Relaxed crystal structures

BaZrWN4 (P1), relaxed in r2SCAN:
{"group": "P1", "cell": {"a": 9.367, "b": 9.852, "c": 5.774, "alpha": 90.07, "beta": 92.87, "gamma": 90.01}, "sites": [["Ba", "1a", 0.49, 0, 0.258], ["Ba", "1a", 0.511, 0.4984, 0.7435], ["Ba", "1a", 0.0273, 0.9917, 0.2108], ["Ba", "1a", 0.9742, 0.4931, 0.7937], ["W", "1a", 0.1874, 0.8362, 0.7197], ["W", "1a", 0.1979, 0.3369, 0.2741], ["W", "1a", 0.7039, 0.6694, 0.2201], ["W", "1a", 0.6781, 0.1716, 0.799], ["Zr", "1a", 0.8044, 0.3308, 0.2827], ["Zr", "1a", 0.7932, 0.84, 0.7317], ["Zr", "1a", 0.2929, 0.1691, 0.7798], ["Zr", "1a", 0.3107, 0.6725, 0.2024], ["N", "1a", 0.2668, 0.1796, 0.422], ["N", "1a", 0.7283, 0.6697, 0.5444], ["N", "1a", 0.7244, 0.3137, 0.6052], ["N", "1a", 0.2681, 0.8256, 0.4324], ["N", "1a", 0.3135, 0.4843, 0.353], ["N", "1a", 0.6691, 1.0053, 0.6471], ["N", "1a", 0.2664, 0.9746, 0.9055], ["N", "1a", 0.7389, 0.499, 0.096], ["N", "1a", 0.1802, 0.3095, 0.9543], ["N", "1a", 0.818, 0.7969, 0.0836], ["N", "1a", 0.1957, 0.6748, 0.8878], ["N", "1a", 0.798, 0.163, 0.0658], ["N", "1a", 0.4972, 0.2153, 0.8919], ["N", "1a", 0.5168, 0.7101, 0.1228], ["N", "1a", 0.9988, 0.8859, 0.6589], ["N", "1a", 0.0134, 0.3724, 0.3613]]}

BaZrWN4 (R-3), relaxed in r2SCAN:
{"group": "R-3", "cell": {"a": 5.474, "c": 29.288}, "sites": [["Ba", "6c", 0, 0, 0.2165], ["Zr", "6c", 0, 0, 0.3425], ["W", "6c", 0, 0, 0.0605], ["N", "6c", 0, 0, 0.122], ["N", "18f", 0.3399, 0.0159, 0.0421]]}

BaZrWN4 (Pnma), relaxed in r2SCAN:
{"group": "Pbnm", "cell": {"a": 5.406, "b": 13.023, "c": 6.947}, "sites": [["Zr", "4a", 0, 0, 0], ["Ba", "4c", 0.9809, 0.2709, 0.25], ["W", "4c", 0.4212, 0.0658, 0.25], ["N", "4c", 0.7763, 0.063, 0.25], ["N", "4c", 0.271, 0.4449, 0.25], ["N", "8d", 0.27, 0.1262, 0.0427]]}

BaZrWN4 (P21), relaxed in r2SCAN:
{"group": "P2_1", "cell": {"a": 5.863, "b": 5.709, "c": 7.585, "beta": 113.39}, "sites": [["Ba", "2a", 0.1717, 0.75, 0.4327], ["Zr", "2a", 0.6961, 0.2149, 0.0177], ["W", "2a", 0.2407, 0.2604, 0.163], ["N", "2a", 0.0396, 0.2512, 0.3033], ["N", "2a", 0.0224, 0.3754, 0.9356], ["N", "2a", 0.4483, 0.5164, 0.2459], ["N", "2a", 0.471, 1.0285, 0.1356]]}

BaZrWN4 (P212121), relaxed in r2SCAN:
{"group": "P2_12_12_1", "cell": {"a": 10.501, "b": 7.582, "c": 5.709}, "sites": [["Ba", "4a", 0.3181, 0.2283, 0.2068], ["Zr", "4a", 0, 0.9269, 0.2425], ["W", "4a", 0.1431, 0.2503, 0.6893], ["N", "4a", 0.0738, 0.2663, -0.0041], ["N", "4a", 0.304, 0.144, 0.7019], ["N", "4a", 0.0333, 0.1288, 0.498], ["N", "4a", 0.1452, 0.4549, 0.51]]}

BaZrWN4 (P21/m), relaxed in r2SCAN:
{"group": "P2_1/m", "cell": {"a": 5.408, "b": 6.906, "c": 7.163, "beta": 114.03}, "sites": [["Zr", "2a", 0, 0, 0], ["Ba", "2e", 0.2822, 0.25, 0.5364], ["W", "2e", 0.4922, 0.25, 0.1243], ["N", "2e", 0.8495, 0.25, 0.1284], ["N", "2e", 0.1669, 0.25, 0.8851], ["N", "4f", 0.4083, 0.042, 0.246]]}

BaZrWN4 (Pna21), relaxed in r2SCAN:
{"group": "Pna2_1", "cell": {"a": 8.761, "b": 9.89, "c": 5.924}, "sites": [["Ba", "4a", 0.0005, 0.7505, 0.25], ["W", "4a", 0.2184, 0.4248, 0.2479], ["Zr", "4a", 0.2172, 0.5808, 0.7464], ["N", "4a", 0.0111, 0.4438, 0.2788], ["N", "4a", 0.2864, 0.5725, 0.0801], ["N", "4a", 0.2993, 0.4272, 0.5403], ["N", "4a", 0.2554, 0.2644, 0.0895]]}

BaZrWN4 (P-1), relaxed in r2SCAN:
{"group": "P-1", "cell": {"a": 5.863, "b": 6.224, "c": 8.169, "alpha": 82.64, "beta": 106.38, "gamma": 58.78}, "sites": [["Ba", "2i", 0.2324, 0.4627, 0.3487], ["Zr", "2i", 0.6233, 0.1043, 0.8683], ["W", "2i", 0.8501, 0.195, 0.2166], ["N", "2i", 0.8846, 0.2625, 0.0038], ["N", "2i", 0.6299, 0.0519, 0.1598], ["N", "2i", 0.2409, 0.9314, 0.3555], ["N", "2i", 0.7148, 0.4939, 0.294]]}

CaZrWN4 (P-1), relaxed in r2SCAN:
{"group": "P-1", "cell": {"a": 5.772, "b": 6.171, "c": 7.786, "alpha": 81.1, "beta": 109.33, "gamma": 59.06}, "sites": [["Ca", "2i", 0.1867, 0.5261, 0.3541], ["Zr", "2i", 0.6053, 0.1136, 0.8592], ["W", "2i", 0.8793, 0.1848, 0.2319], ["N", "2i", 0.8824, 0.2737, -0.0025], ["N", "2i", 0.6555, 0.0392, 0.1666], ["N", "2i", 0.2853, 0.8795, 0.3846], ["N", "2i", 0.7852, 0.4749, 0.3187]]}

CaZrWN4 (Pnma), relaxed in r2SCAN:
{"group": "Pbnm", "cell": {"a": 5.362, "b": 11.567, "c": 6.743}, "sites": [["Zr", "4a", 0, 0, 0], ["Ca", "4c", 0.9854, 0.2743, 0.25], ["W", "4c", 0.4237, 0.0832, 0.25], ["N", "4c", 0.7804, 0.076, 0.25], ["N", "4c", 0.2567, 0.4438, 0.25], ["N", "8d", 0.2653, 0.1468, 0.0348]]}

BaZrWN4 (C2/m), relaxed in r2SCAN:
{"group": "C2/m", "cell": {"a": 10.511, "b": 6.023, "c": 8.694, "beta": 120.56}, "sites": [["Ba", "4i", 0.0793, 0, 0.3508], ["Zr", "4i", 0.315, 0, 0.8561], ["W", "4i", 0.3321, 0, 0.2117], ["N", "4i", 0.1785, 0, 0.9859], ["N", "4i", 0.4906, 0, 0.1669], ["N", "8j", 0.1877, 0.2459, 0.6765]]}

BaZrWN4 (C2/c), relaxed in r2SCAN:
{"group": "C2/c", "cell": {"a": 10.035, "b": 6.184, "c": 16.282, "beta": 113.86}, "sites": [["Ba", "8f", 0.1195, 0.6375, 0.175], ["Zr", "8f", 0.1871, 0.1069, 0.0645], ["W", "8f", 0.9236, 0.1588, 0.1072], ["N", "8f", 0.941, 0.2066, 0.0012], ["N", "8f", 0.3131, 0.3961, 0.0808], ["N", "8f", 0.1184, 0.1078, 0.176], ["N", "8f", 0.8568, 0.4059, 0.1445]]}
